Relaxed structures from a DFT study of CH2NH adsorbed on N-terminated ε-TaN(10-11)

They can include metastable forms and reference structures, such as a clean host or a free molecule. Learned potentials proposed many of the starting structures, and made any amorphous part.

A slab (CH3N49Ta48), relaxed in rev-vdW-DF2 with the first 56 atoms held:
101
Lattice="10.7408 0 0 0 10.4199 0 0 0 25" pbc="T T F"
N 3.712 1.023 6
N 9.083 3.628 6
N 3.712 6.233 6
N 9.083 8.838 6
Ta 5.541 0 6.553
Ta 0.17 2.605 6.553
Ta 5.541 5.21 6.553
Ta 0.17 7.815 6.553
Ta 2.224 0 6.961
N 7.594 0.559 6.961
Ta 7.594 2.605 6.961
N 2.224 3.164 6.961
Ta 2.224 5.21 6.961
N 7.594 5.769 6.961
Ta 7.594 7.815 6.961
N 2.224 8.374 6.961
Ta 9.648 0 7.369
Ta 4.277 2.605 7.369
Ta 9.648 5.21 7.369
Ta 4.277 7.815 7.369
N 0.735 1.023 7.922
N 6.106 3.628 7.922
N 0.735 6.233 7.922
N 6.106 8.838 7.922
N 5.292 1.023 8.447
N 10.662 3.628 8.447
N 5.292 6.233 8.447
N 10.662 8.838 8.447
Ta 7.12 0 9
Ta 1.75 2.605 9
Ta 7.12 5.21 9
Ta 1.75 7.815 9
Ta 3.803 0 9.408
N 9.174 0.559 9.408
Ta 9.174 2.605 9.408
N 3.803 3.164 9.408
Ta 3.803 5.21 9.408
N 9.174 5.769 9.408
Ta 9.174 7.815 9.408
N 3.803 8.374 9.408
Ta 0.486 0 9.816
Ta 5.857 2.605 9.816
Ta 0.486 5.21 9.816
Ta 5.857 7.815 9.816
N 2.315 1.023 10.369
N 7.685 3.628 10.369
N 2.315 6.233 10.369
N 7.685 8.838 10.369
N 6.872 1.023 10.894
N 1.501 3.628 10.894
N 6.872 6.233 10.894
N 1.501 8.838 10.894
Ta 8.7 0 11.447
Ta 3.33 2.605 11.447
Ta 8.7 5.21 11.447
Ta 3.33 7.815 11.447
Ta 0.013 2.599 11.841
Ta 5.397 5.184 11.844
N 0.016 0.558 11.858
N 5.383 3.145 11.853
N 0.011 5.773 11.859
Ta 0.018 7.811 11.857
N 5.377 8.368 11.86
Ta 5.383 10.409 11.86
Ta 2.068 0.003 12.269
Ta 7.437 2.6 12.259
Ta 2.065 5.216 12.271
Ta 7.429 7.813 12.277
N 3.883 1.029 12.793
N 9.273 3.632 12.793
N 3.92 6.219 12.794
N 9.273 8.841 12.801
N 8.412 1.004 13.322
N 3.044 3.608 13.317
N 8.42 6.215 13.337
N 3.067 8.787 13.35
Ta 10.348 0.034 13.943
Ta 4.966 2.575 13.926
Ta 10.349 5.246 13.941
Ta 4.983 7.787 13.926
Ta 6.889 5.162 14.25
Ta 6.868 0.011 14.263
N 1.588 0.645 14.262
Ta 1.486 2.632 14.255
N 6.999 3.155 14.313
N 1.649 5.822 14.344
N 7.002 8.415 14.348
Ta 1.518 7.837 14.385
Ta 9.096 2.643 14.591
Ta 3.742 5.189 14.584
Ta 9.105 7.862 14.604
Ta 3.661 10.364 14.644
N 5.368 0.951 15.14
N 5.403 6.105 15.144
N 10.733 3.595 15.161
N 10.69 8.839 15.202
N 2.68 8.986 15.98
C 4.104 8.696 16.1
H 4.361 7.638 16.252
H 2.184 9.298 16.819
H 4.63 9.29 16.867

A slab (CH3N49Ta48), relaxed in rev-vdW-DF2 with the first 56 atoms held:
101
Lattice="10.7408 0 0 0 10.4199 0 0 0 25" pbc="T T F"
N 3.712 1.023 6
N 9.083 3.628 6
N 3.712 6.233 6
N 9.083 8.838 6
Ta 5.541 0 6.553
Ta 0.17 2.605 6.553
Ta 5.541 5.21 6.553
Ta 0.17 7.815 6.553
Ta 2.224 0 6.961
N 7.594 0.559 6.961
Ta 7.594 2.605 6.961
N 2.224 3.164 6.961
Ta 2.224 5.21 6.961
N 7.594 5.769 6.961
Ta 7.594 7.815 6.961
N 2.224 8.374 6.961
Ta 9.648 0 7.369
Ta 4.277 2.605 7.369
Ta 9.648 5.21 7.369
Ta 4.277 7.815 7.369
N 0.735 1.023 7.922
N 6.106 3.628 7.922
N 0.735 6.233 7.922
N 6.106 8.838 7.922
N 5.292 1.023 8.447
N 10.662 3.628 8.447
N 5.292 6.233 8.447
N 10.662 8.838 8.447
Ta 7.12 0 9
Ta 1.75 2.605 9
Ta 7.12 5.21 9
Ta 1.75 7.815 9
Ta 3.803 0 9.408
N 9.174 0.559 9.408
Ta 9.174 2.605 9.408
N 3.803 3.164 9.408
Ta 3.803 5.21 9.408
N 9.174 5.769 9.408
Ta 9.174 7.815 9.408
N 3.803 8.374 9.408
Ta 0.486 0 9.816
Ta 5.857 2.605 9.816
Ta 0.486 5.21 9.816
Ta 5.857 7.815 9.816
N 2.315 1.023 10.369
N 7.685 3.628 10.369
N 2.315 6.233 10.369
N 7.685 8.838 10.369
N 6.872 1.023 10.894
N 1.501 3.628 10.894
N 6.872 6.233 10.894
N 1.501 8.838 10.894
Ta 8.7 0 11.447
Ta 3.33 2.605 11.447
Ta 8.7 5.21 11.447
Ta 3.33 7.815 11.447
Ta 0.014 7.807 11.843
Ta 5.397 10.393 11.846
N 0.011 0.564 11.859
Ta 0.011 2.603 11.853
N 5.377 3.157 11.854
Ta 5.386 5.195 11.859
N 0.014 5.766 11.859
N 5.381 8.353 11.855
Ta 2.066 0.005 12.271
Ta 7.422 2.602 12.278
Ta 2.065 5.211 12.268
Ta 7.436 7.814 12.26
N 3.919 1.006 12.797
N 9.268 3.632 12.802
N 3.886 6.228 12.793
N 9.274 8.842 12.792
N 8.416 1.004 13.339
N 8.414 6.22 13.319
N 3.04 8.814 13.315
N 3.068 3.589 13.351
Ta 10.347 0.034 13.94
Ta 4.973 2.549 13.939
Ta 10.343 5.238 13.941
Ta 4.958 7.789 13.928
N 1.647 0.608 14.335
N 6.99 3.206 14.347
Ta 6.876 5.226 14.254
N 1.589 5.838 14.287
Ta 1.488 7.836 14.263
N 6.997 8.372 14.315
Ta 6.882 10.377 14.256
Ta 1.516 2.626 14.353
Ta 9.106 2.654 14.606
Ta 3.629 5.206 14.641
Ta 9.094 7.855 14.593
Ta 3.741 10.387 14.594
N 5.372 6.157 15.133
N 5.387 0.887 15.165
N 10.704 3.622 15.196
N 10.735 8.802 15.162
N 4.318 3.539 15.759
C 2.908 3.456 16.146
H 4.989 3.689 16.52
H 2.656 2.517 16.681
H 2.615 4.268 16.856

A slab (CH3N49Ta48), relaxed in rev-vdW-DF2 with the first 56 atoms held:
101
Lattice="10.7408 0 0 0 10.4199 0 0 0 25" pbc="T T F"
N 3.712 1.023 6
N 9.083 3.628 6
N 3.712 6.233 6
N 9.083 8.838 6
Ta 5.541 0 6.553
Ta 0.17 2.605 6.553
Ta 5.541 5.21 6.553
Ta 0.17 7.815 6.553
Ta 2.224 0 6.961
N 7.594 0.559 6.961
Ta 7.594 2.605 6.961
N 2.224 3.164 6.961
Ta 2.224 5.21 6.961
N 7.594 5.769 6.961
Ta 7.594 7.815 6.961
N 2.224 8.374 6.961
Ta 9.648 0 7.369
Ta 4.277 2.605 7.369
Ta 9.648 5.21 7.369
Ta 4.277 7.815 7.369
N 0.735 1.023 7.922
N 6.106 3.628 7.922
N 0.735 6.233 7.922
N 6.106 8.838 7.922
N 5.292 1.023 8.447
N 10.662 3.628 8.447
N 5.292 6.233 8.447
N 10.662 8.838 8.447
Ta 7.12 0 9
Ta 1.75 2.605 9
Ta 7.12 5.21 9
Ta 1.75 7.815 9
Ta 3.803 0 9.408
N 9.174 0.559 9.408
Ta 9.174 2.605 9.408
N 3.803 3.164 9.408
Ta 3.803 5.21 9.408
N 9.174 5.769 9.408
Ta 9.174 7.815 9.408
N 3.803 8.374 9.408
Ta 0.486 0 9.816
Ta 5.857 2.605 9.816
Ta 0.486 5.21 9.816
Ta 5.857 7.815 9.816
N 2.315 1.023 10.369
N 7.685 3.628 10.369
N 2.315 6.233 10.369
N 7.685 8.838 10.369
N 6.872 1.023 10.894
N 1.501 3.628 10.894
N 6.872 6.233 10.894
N 1.501 8.838 10.894
Ta 8.7 0 11.447
Ta 3.33 2.605 11.447
Ta 8.7 5.21 11.447
Ta 3.33 7.815 11.447
Ta 0.014 2.597 11.843
Ta 5.397 5.183 11.846
N 0.014 0.557 11.859
N 5.381 3.143 11.855
N 0.011 5.774 11.859
Ta 0.012 7.813 11.853
N 5.377 8.367 11.854
Ta 5.386 10.405 11.859
Ta 2.065 0.001 12.268
Ta 7.436 2.604 12.26
Ta 2.066 5.215 12.271
Ta 7.422 7.812 12.278
N 3.886 1.018 12.793
N 9.274 3.632 12.792
N 3.919 6.217 12.797
N 9.268 8.841 12.802
N 8.415 1.01 13.319
N 3.04 3.604 13.315
N 8.416 6.214 13.339
N 3.068 8.799 13.351
Ta 10.343 0.028 13.941
Ta 4.958 2.579 13.928
Ta 10.347 5.243 13.94
Ta 4.973 7.759 13.939
Ta 6.876 0.016 14.254
N 1.589 0.628 14.287
Ta 1.489 2.626 14.262
N 6.997 3.162 14.315
Ta 6.882 5.168 14.256
N 1.647 5.818 14.335
N 6.99 8.416 14.347
Ta 1.515 7.836 14.353
Ta 9.094 2.646 14.593
Ta 3.741 5.177 14.594
Ta 9.106 7.864 14.605
Ta 3.629 10.415 14.641
N 5.373 0.948 15.133
N 10.735 3.592 15.162
N 5.387 6.097 15.165
N 10.704 8.832 15.197
N 4.319 8.75 15.761
C 2.909 8.665 16.148
H 4.99 8.897 16.521
H 2.656 7.72 16.672
H 2.617 9.469 16.865
